Relaxed structures: GaAs0.25P0.75/In0.375Al0.625P on GaAs0.25P0.75(001)

Each layer is strained to the substrate's lattice, and an alloy is one quasirandom cell.

Bulk In0.375Al0.625P, strained in its (001) plane (In0.375Al0.625P), relaxed in r2SCAN+rVV10:
{"group": "Pm", "cell": {"a": 7.763, "b": 7.763, "c": 11.489, "beta": 90.0}, "sites": [["Al", "1a", 0.5034, 0, 0.0577], ["Al", "1b", 0.5037, 0.5, 0.0582], ["Al", "1b", 0.5049, 0.5, 0.5669], ["Al", "1b", 0.9966, 0.5, 0.0585], ["Al", "2c", 0.2546, 0.254, 0.8172], ["Al", "2c", 0.7457, 0.254, 0.3076], ["Al", "2c", 0.7463, 0.2541, 0.8169], ["In", "1a", 0.5057, 0, 0.5672], ["In", "1a", 0.9933, 0, 0.5672], ["In", "1a", 0.9965, 0, 0.0578], ["In", "1b", 0.9938, 0.5, 0.5671], ["In", "2c", 0.2544, 0.2548, 0.3076], ["P", "1a", 0.2493, 0, 0.438], ["P", "1a", 0.2639, 0, 0.9318], ["P", "1a", 0.7356, 0, 0.9281], ["P", "1a", 0.7494, 0, 0.4214], ["P", "1b", 0.2504, 0.5, 0.9414], ["P", "1b", 0.2631, 0.5, 0.4481], ["P", "1b", 0.7352, 0.5, 0.4314], ["P", "1b", 0.7501, 0.5, 0.9378], ["P", "2c", 0.5021, 0.2641, 0.6954], ["P", "2c", 0.5127, 0.25, 0.1754], ["P", "2c", 0.9877, 0.264, 0.1851], ["P", "2c", 0.999, 0.25, 0.7055]]}

A superlattice of the two layers (15 Al, 6 As, 24 Ga, 9 In and 42 P atoms), relaxed in r2SCAN:
96
Lattice="7.7626 0 0 0 7.7626 0 0 0 33.6915" pbc="T T T"
Ga 3.924 7.707 0.639
Ga 7.718 7.722 0.648
Ga 3.885 3.931 0.709
Ga 7.76 3.918 0.699
As 1.946 7.729 2.038
P 5.814 7.727 2.041
P 1.943 3.914 2.055
P 5.82 3.912 2.057
Ga 5.781 1.937 3.364
Ga 1.983 1.979 3.399
Ga 5.822 5.821 3.438
Ga 1.939 5.783 3.474
P 3.889 1.944 4.785
As 7.755 1.942 4.785
P 3.888 5.815 4.795
P 7.755 5.814 4.799
Ga 3.889 3.888 6.149
Ga 3.881 7.752 6.142
Ga 7.755 3.925 6.187
Ga 0 7.713 6.178
P 1.947 3.9 7.514
P 5.814 3.9 7.515
P 1.946 7.738 7.511
P 5.816 7.737 7.511
Ga 1.937 1.935 8.821
Ga 5.823 1.942 8.812
Ga 1.944 5.822 8.907
Ga 5.816 5.814 8.901
As 3.886 1.937 10.25
As 7.755 1.945 10.261
P 3.886 5.819 10.257
P 7.755 5.814 10.269
Ga 3.882 3.925 11.643
Ga 3.92 7.713 11.641
Ga 7.761 3.919 11.683
Ga 7.719 7.722 11.652
P 1.965 3.894 13.013
P 5.797 3.892 13.01
P 5.812 7.747 13.039
As 1.947 7.751 13.045
Ga 2.001 1.997 14.412
Ga 5.765 1.952 14.369
Ga 1.958 5.765 14.431
Ga 5.803 5.804 14.39
P 7.752 5.728 15.709
P 3.894 1.946 15.834
As 7.753 2.033 15.766
P 3.892 5.816 15.783
Al 3.894 3.914 17.176
Al 7.751 3.957 17.223
Al 3.883 7.731 17.174
In 0.001 7.696 17.252
P 1.955 3.994 18.536
P 5.808 3.994 18.558
P 2.075 7.662 18.663
P 5.69 7.661 18.666
In 1.982 1.983 20.055
In 5.782 1.977 20.063
Al 1.986 5.789 20.072
Al 5.778 5.794 20.081
P 0.003 5.819 21.367
P 3.88 5.707 21.508
P 0.003 1.937 21.555
P 3.879 2.047 21.679
In 0.001 3.925 23.046
In 0.002 7.713 23.045
In 3.881 7.722 23.05
Al 3.881 3.916 23.052
P 2.05 3.898 24.521
P 5.713 3.898 24.521
P 1.941 7.757 24.639
P 5.823 7.757 24.639
Al 1.974 1.979 25.92
Al 5.789 1.979 25.922
Al 1.975 5.795 25.916
Al 5.788 5.794 25.918
P 0.001 2.058 27.228
P 0.002 5.705 27.186
P 3.88 5.824 27.313
P 3.88 1.945 27.354
Al 0.005 3.91 28.681
Al 3.876 3.912 28.698
In 0 7.739 28.655
Al 3.881 7.738 28.702
P 5.828 3.982 30.029
P 1.935 3.977 30.052
P 2.028 7.671 30.135
P 5.734 7.673 30.133
In 5.808 1.978 31.545
Al 5.815 5.794 31.536
In 1.954 1.962 31.566
Al 1.948 5.803 31.552
P 3.89 5.789 32.926
P 7.754 5.806 32.921
P 3.891 1.962 33.135
P 7.753 1.952 33.106
